Relaxed surfaces of HgZnSn2Sb4 (I-4)

Miller indices refer to the conventional cell with roughly a = 6.5 Å, c = 13.0 Å. A slab's termination, or an adsorbate's site, needn't be the most stable one. Unless it was free, the lattice is the bulk crystal's, which may come from another functional.

A (101) slab (4 Hg, 16 Sb, 8 Sn and 4 Zn atoms), relaxed in RPBE with the first 14 atoms held:
32
Lattice="8.0676 0 0 -2.6819 12.033 0 0 0 26.069" pbc="T T F"
Sb 4.05 0.088 10.741
Sb -1.325 6.104 10.741
Sn 4.034 5.416 11.561
Sn -1.341 11.433 11.561
Sb 0.032 1.863 12.399
Sb 2.725 7.88 12.399
Hg 5.375 1.205 13.035
Hg 0 7.222 13.035
Sb 3.925 3.564 13.806
Sb -1.45 9.581 13.806
Zn 1.341 3.011 14.508
Zn 4.034 9.027 14.508
Sb 0.049 5.322 15.191
Sb 2.742 11.338 15.191
Sb 6.695 2.848 7.643
Sb 1.903 7.406 7.934
Hg 7.685 0.307 8.039
Zn -0.548 7.833 8.893
Zn 4.524 2.141 9.015
Sb 2.609 4.675 9.109
Sb 5.652 9.925 9.27
Sn 2.765 9.403 9.967
Sn 0.028 3.664 10.083
Sn 5.313 4.843 15.961
Sn 0.013 10.956 15.978
Sb 3.739 7.243 16.525
Sn 6.715 1.389 16.663
Sb 1.891 1.627 16.816
Sn 1.192 6.38 17.794
Sb 4.463 2.763 17.873
Hg 5.86 8.297 17.948
Sb 0.336 9.227 18.335

A (101) slab with C added as an adsorbate (1 C, 4 Hg, 16 Sb, 8 Sn and 4 Zn atoms), relaxed in RPBE with the first 23 atoms held:
33
Lattice="8.0676 0 0 -2.6819 12.033 0 0 0 26.069" pbc="T T F"
Sb 0.336 9.227 6.484
Sb 4.463 2.763 6.946
Hg 5.86 8.297 6.871
Sn 1.192 6.38 7.025
Sb 1.891 1.627 8.003
Sn 6.715 1.389 8.156
Sb 3.739 7.243 8.294
Sn 0.013 10.956 8.841
Sn 5.313 4.843 8.858
Sb 0.049 5.322 9.628
Sb 2.742 11.338 9.628
Zn 1.341 3.011 10.311
Zn 4.034 9.027 10.311
Sb 3.925 3.564 11.013
Sb -1.45 9.581 11.013
Hg 5.375 1.205 11.785
Hg 0 7.222 11.785
Sb 0.032 1.863 12.42
Sb 2.725 7.88 12.42
Sn 4.034 5.416 13.258
Sn -1.341 11.433 13.258
Sb 4.05 0.088 14.078
Sb -1.325 6.104 14.078
Sn 0.047 3.636 14.752
Sn 2.571 9.495 14.786
Sb 5.481 9.974 15.515
Sb 2.776 4.306 15.631
Zn -0.582 8.131 15.69
Zn 4.502 2.153 15.787
C 1.354 8.38 16.21
Hg 7.678 0.337 16.818
Sb 6.687 2.859 17.179
Sb 1.58 6.688 17.276

A (101) slab with C added as an adsorbate (1 C, 4 Hg, 16 Sb, 8 Sn and 4 Zn atoms), relaxed in RPBE with the first 23 atoms held:
33
Lattice="8.0676 0 0 -2.6819 12.033 0 0 0 26.069" pbc="T T F"
Sb 0.336 9.227 6.484
Sb 4.463 2.763 6.946
Hg 5.86 8.297 6.871
Sn 1.192 6.38 7.025
Sb 1.891 1.627 8.003
Sn 6.715 1.389 8.156
Sb 3.739 7.243 8.294
Sn 0.013 10.956 8.841
Sn 5.313 4.843 8.858
Sb 0.049 5.322 9.628
Sb 2.742 11.338 9.628
Zn 1.341 3.011 10.311
Zn 4.034 9.027 10.311
Sb 3.925 3.564 11.013
Sb -1.45 9.581 11.013
Hg 5.375 1.205 11.785
Hg 0 7.222 11.785
Sb 0.032 1.863 12.42
Sb 2.725 7.88 12.42
Sn 4.034 5.416 13.258
Sn -1.341 11.433 13.258
Sb 4.05 0.088 14.078
Sb -1.325 6.104 14.078
Sn -0.089 3.575 14.694
Sn 2.351 9.336 14.955
Sb 5.092 10.39 15.448
Sb 2.537 4.371 15.592
Zn 4.39 2.143 15.812
C -0.628 6.809 15.997
Zn -1.515 8.484 16.224
Sb 1.259 6.768 16.816
Hg 7.392 0.632 16.936
Sb 6.455 3.162 17.194

A (001) slab (4 Hg, 16 Sb, 8 Sn and 4 Zn atoms), relaxed in r2SCAN+rVV10 with the first 12 atoms held:
32
Lattice="6.3933 0 0 0 12.7866 0 0 0 27.0626" pbc="T T F"
Sn 0 0 11.879
Hg 3.197 3.197 11.879
Sn 0 6.393 11.879
Hg 3.197 9.59 11.879
Sb 4.863 1.696 13.531
Sb 1.53 4.697 13.531
Sb 4.863 8.09 13.531
Sb 1.53 11.09 13.531
Sn 3.197 0 15.075
Zn 0 3.197 15.075
Sn 3.197 6.393 15.075
Zn 0 9.59 15.075
Sb 4.23 2.161 7.013
Sb 2.163 4.232 7.013
Sn 0 9.59 8.419
Sn 0 3.197 8.598
Zn 3.659 0.52 8.938
Zn 2.734 5.873 8.938
Sb 1.62 7.953 10.145
Sb 4.773 11.227 10.145
Sb 1.622 1.532 10.242
Sb 4.771 4.862 10.242
Sb 1.55 1.624 16.624
Sb 4.844 4.769 16.624
Sb 1.573 8.12 16.67
Sb 4.82 11.06 16.67
Hg 5.829 0.41 18.112
Hg 0.565 5.983 18.112
Sn 3.197 3.197 18.331
Sn 3.197 9.59 18.499
Sb 5.3 2.232 20.073
Sb 1.093 4.162 20.073

A (103) slab (3 Hg, 12 Sb, 6 Sn and 3 Zn atoms), relaxed in r2SCAN+rVV10 with the first 10 atoms held:
24
Lattice="6.3933 0 0 -3.1966 11.5246 0 0 0 24.4828" pbc="T T F"
Sn 0 8.865 10.252
Sb -1.53 11.192 10.686
Zn 3.197 1.772 11.138
Sb 1.696 3.902 11.574
Hg 3.197 6.205 12.024
Sb 1.53 8.369 12.567
Sn 3.197 10.637 12.911
Sb 4.697 1.355 13.271
Sn 0 3.544 13.797
Sb -1.53 5.872 14.231
Sb 2.146 4.163 7.53
Sb 1.219 8.824 7.695
Zn 2.598 6.635 8.278
Sb 4.172 2.43 8.742
Hg 3.017 10.42 8.846
Sn -0.072 4.228 9.376
Sb -1.611 6.615 9.779
Zn -0.017 8.029 14.711
Hg 2.729 1.083 15.211
Sb -1.677 10.052 15.236
Sn 2.742 5.503 15.948
Sb 1.273 3.14 16.336
Sn 2.106 10.18 16.458
Sb 1.243 7.551 17.055

A (101) slab (3 Hg, 12 Sb, 6 Sn and 3 Zn atoms), relaxed in r2SCAN+rVV10 with the first 12 atoms held:
24
Lattice="6.3933 0 0 -3.1966 7.1461 0 0 0 30.831" pbc="T T F"
Sn 0 1.428 11.428
Sb 1.53 6.435 12.255
Hg 3.197 4.286 12.858
Sb 1.696 2.063 13.609
Zn 0 7.144 14.287
Sb -1.53 5.093 14.939
Sn 0 2.856 15.717
Sb 4.697 0.694 16.347
Sn 3.197 5.714 17.146
Sb 1.53 3.575 17.973
Hg 3.197 1.426 18.576
Sb -1.5 6.35 19.327
Sb 1.22 4.823 7.476
Hg 3.064 6.689 7.958
Zn 2.833 3.329 8.856
Sb 1.793 0.908 9.247
Sn 0.087 5.71 9.947
Sb 4.724 3.595 10.602
Zn 0.077 4.403 20.033
Sb 5.129 2.203 20.604
Sn 3.189 6.963 21.507
Sn 2.6 2.498 21.765
Sb 1.04 5.253 22.324
Sb 2.268 0.097 23.273

A (113) slab (7 Hg, 28 Sb, 14 Sn and 7 Zn atoms), relaxed in r2SCAN+rVV10 with the first 24 atoms held:
56
Lattice="9.0415 0 0 4.5207 18.6367 0 0 0 25.4951" pbc="T T F"
Hg 0 0 10.603
Sn 4.521 0 10.603
Sb 2.239 6.626 10.871
Sb 6.802 6.455 11.032
Sn 2.26 3.837 11.379
Zn 6.781 3.837 11.379
Sb 8.924 10.436 11.82
Sb 4.638 10.467 11.791
Sn 4.521 7.673 12.154
Hg 9.041 7.673 12.154
Sb 11.281 14.299 12.421
Sb 6.802 14.129 12.582
Zn 6.781 11.51 12.929
Sn 11.302 11.51 12.929
Sb 4.638 18.14 13.341
Sb 8.924 18.109 13.371
Sn 4.521 15.347 13.704
Hg 9.041 15.347 13.704
Sb 6.76 3.336 13.972
Sb 2.282 3.165 14.133
Zn 2.26 0.547 14.479
Sn 6.781 0.547 14.479
Sb 4.403 7.146 14.921
Sb 9.159 7.177 14.892
Sb 10.669 9.483 7.56
Sb 8.64 4.931 7.746
Sb 6.355 9.47 7.671
Sb 7.832 13.448 8.093
Sn 6.376 6.696 8.327
Sb 3.718 5.441 8.443
Zn 10.03 7.08 8.391
Zn 9.609 15.175 8.794
Sn 8.56 10.739 9.006
Hg 3.892 9.861 9.075
Sb 11.188 17.27 9.108
Sb 6.743 17.664 9.134
Sb 12.277 14.627 9.782
Sb 4.621 3.053 10.044
Sb 8.884 3.053 10.017
Sn 6.257 14.977 9.966
Hg 4.521 4.41 15.142
Sn 9.045 4.283 15.437
Zn 2.264 8.511 15.46
Sb 6.963 10.937 15.494
Sb 11.197 11.097 15.736
Hg 4.674 12.284 16.18
Sn 6.791 8.151 16.345
Sb 8.97 14.891 16.444
Sb 4.477 15.086 16.531
Zn 11.161 16.215 16.904
Sb 2.304 0.301 17.122
Hg 9.042 1.944 17.083
Sn 4.466 2.108 17.13
Sb 6.698 0.257 17.303
Sn 8.936 12.081 17.287
Sn 6.817 16.111 17.979

A (323) slab (7 Hg, 28 Sb, 14 Sn and 7 Zn atoms), relaxed in r2SCAN+rVV10 with the first 21 atoms held:
56
Lattice="11.9597 0 0 -5.1222 13.3428 0 0 0 25.658" pbc="T T F"
Sn 10.251 0.876 10.742
Sb 6.783 4.804 10.927
Zn 5.98 2.298 11.151
Sb 2.474 6.394 11.437
Hg 1.709 3.719 11.56
Sb -1.598 7.803 11.826
Sn 9.397 5.141 11.97
Sb 6.013 9.219 12.051
Sn 5.126 6.563 12.379
Sb 1.659 10.491 12.564
Zn 0.855 7.985 12.788
Sb -2.65 12.082 13.074
Hg -3.416 9.407 13.198
Sb 10.36 0.148 13.463
Sn 4.273 10.829 13.607
Sb 6.011 1.564 13.688
Sn 0.002 12.25 14.016
Sb 1.657 2.836 14.201
Zn 0.853 0.33 14.425
Sb 9.308 4.426 14.711
Hg 8.542 1.751 14.835
Sb 4.502 5.752 7.374
Sb 0.424 7.387 7.522
Sb 8.138 8.638 7.556
Sn 2.661 3.858 8.287
Zn 0.237 5.02 8.541
Hg 6.909 6.551 8.761
Zn 6.709 10.385 8.822
Sb -0.653 11.37 8.767
Sn 2.941 7.544 8.91
Sb -4.97 12.991 8.932
Sn -1.487 8.707 9.152
Sb 7.734 1.119 9.492
Sb 4.285 9.972 9.75
Sb 3.6 2.082 10.214
Hg 1.739 11.995 10.23
Sn -2.537 12.787 10.316
Sb -0.852 3.573 10.414
Sb 5.201 5.854 15.146
Sn 4.212 3.153 15.319
Sb 0.606 7.425 15.36
Zn 7.76 6.342 15.54
Sn 0.049 4.66 15.635
Hg 3.257 7.703 15.918
Sb 8.434 8.786 15.922
Sb 4.244 10.258 16.373
Sb 0.114 11.571 16.762
Sb -4.259 12.638 16.882
Zn 2.693 12.266 17.054
Sn -0.97 8.866 17.336
Hg 3.468 0.246 17.48
Sn 11.098 1.286 17.678
Sb 8.348 1.374 17.707
Sn 6.727 10.104 17.837
Sb 3.464 2.931 18.091
Sb 0.654 3.632 18.254

A (213) slab (5 Hg, 20 Sb, 10 Sn and 5 Zn atoms), relaxed in r2SCAN+rVV10 with the first 16 atoms held:
40
Lattice="7.8285 0 0 2.6106 14.0554 0 0 0 26.3911" pbc="T T F"
Sn 5.218 7.755 10.941
Sb 7.86 12.46 11.316
Sn 9.132 9.936 11.535
Sb 1.191 0.448 11.888
Hg 5.218 12.117 12.129
Sb 5.274 2.549 12.408
Zn 6.522 0.243 12.722
Sb 1.326 4.901 12.902
Sn 2.607 2.424 13.316
Sb 5.249 7.129 13.69
Sn 6.522 4.605 13.909
Sb 9.019 9.172 14.263
Hg 2.607 6.786 14.503
Sb 5.274 11.273 14.782
Zn 6.522 8.967 15.096
Sb 9.155 13.625 15.276
Sb 2.855 13.168 7.464
Sb 6.864 10.388 7.656
Sb 4.103 1.268 7.948
Zn 4.502 11.327 8.334
Sn 8.041 12.848 8.568
Sn 1.523 1.03 9.102
Sb 4.015 5.919 9.147
Sb 7.903 3.43 9.456
Hg 5.012 3.335 9.638
Sb 7.701 8.359 9.604
Zn 1.889 5.089 10.272
Sb 3.897 10.198 10.612
Sn 2.64 11.161 15.658
Sb 2.825 1.646 16.055
Hg 7.926 1.68 16.355
Sb 6.448 3.984 16.682
Sn 6.63 13.086 16.655
Zn 3.834 3.921 16.893
Sb 2.385 6.063 17.215
Sb 6.261 8.04 17.555
Hg 8.151 9.8 18.328
Sb 2.828 10.789 18.476
Sn 7.692 5.736 18.592
Sn 3.717 8.06 18.797

A (123) slab (5 Hg, 20 Sb, 10 Sn and 5 Zn atoms), relaxed in r2SCAN+rVV10 with the first 15 atoms held:
40
Lattice="7.8285 0 0 -2.6106 14.0554 0 0 0 25.9822" pbc="T T F"
Sb -0.059 6.652 10.954
Hg 2.607 1.938 11.295
Sb 3.888 4.374 11.72
Zn 3.911 13.813 11.888
Sb -0.034 2.055 12.169
Sn -0.003 11.632 12.482
Sb 4.024 0.003 12.711
Sn 3.911 9.451 13.075
Sb 5.159 11.983 13.328
Hg -0.003 7.27 13.669
Sb 1.278 9.706 14.094
Zn 3.911 5.089 14.263
Sb 5.184 7.386 14.543
Sn -0.003 2.907 14.856
Sb 1.413 5.334 15.085
Sn 5.18 1.069 7.437
Sb 3.62 5.478 7.418
Zn 2.38 3.289 7.788
Sn -1.481 12.688 7.761
Sb 6.011 3.878 7.854
Sb 2.611 0.934 8.665
Sb 4.038 13.46 9.28
Hg 2.549 11.18 9.431
Sb -0.181 10.951 9.717
Sn 2.679 6.257 10.036
Zn -1.358 8.672 10.025
Sb 3.897 8.821 10.298
Sn 6.463 4.115 10.657
Sn 3.738 0.487 15.521
Sb 5.069 3.079 15.533
Hg 4.939 12.887 16.053
Sb 1.226 1.146 16.647
Zn 1.384 10.591 16.588
Sn 5.197 8.56 17.105
Sb -1.165 10.925 17.132
Sb 2.483 12.881 17.305
Sn 1.126 6.749 17.471
Hg 5.666 4.666 17.623
Sb 2.625 8.89 18.297
Sb -1.254 6.82 18.968
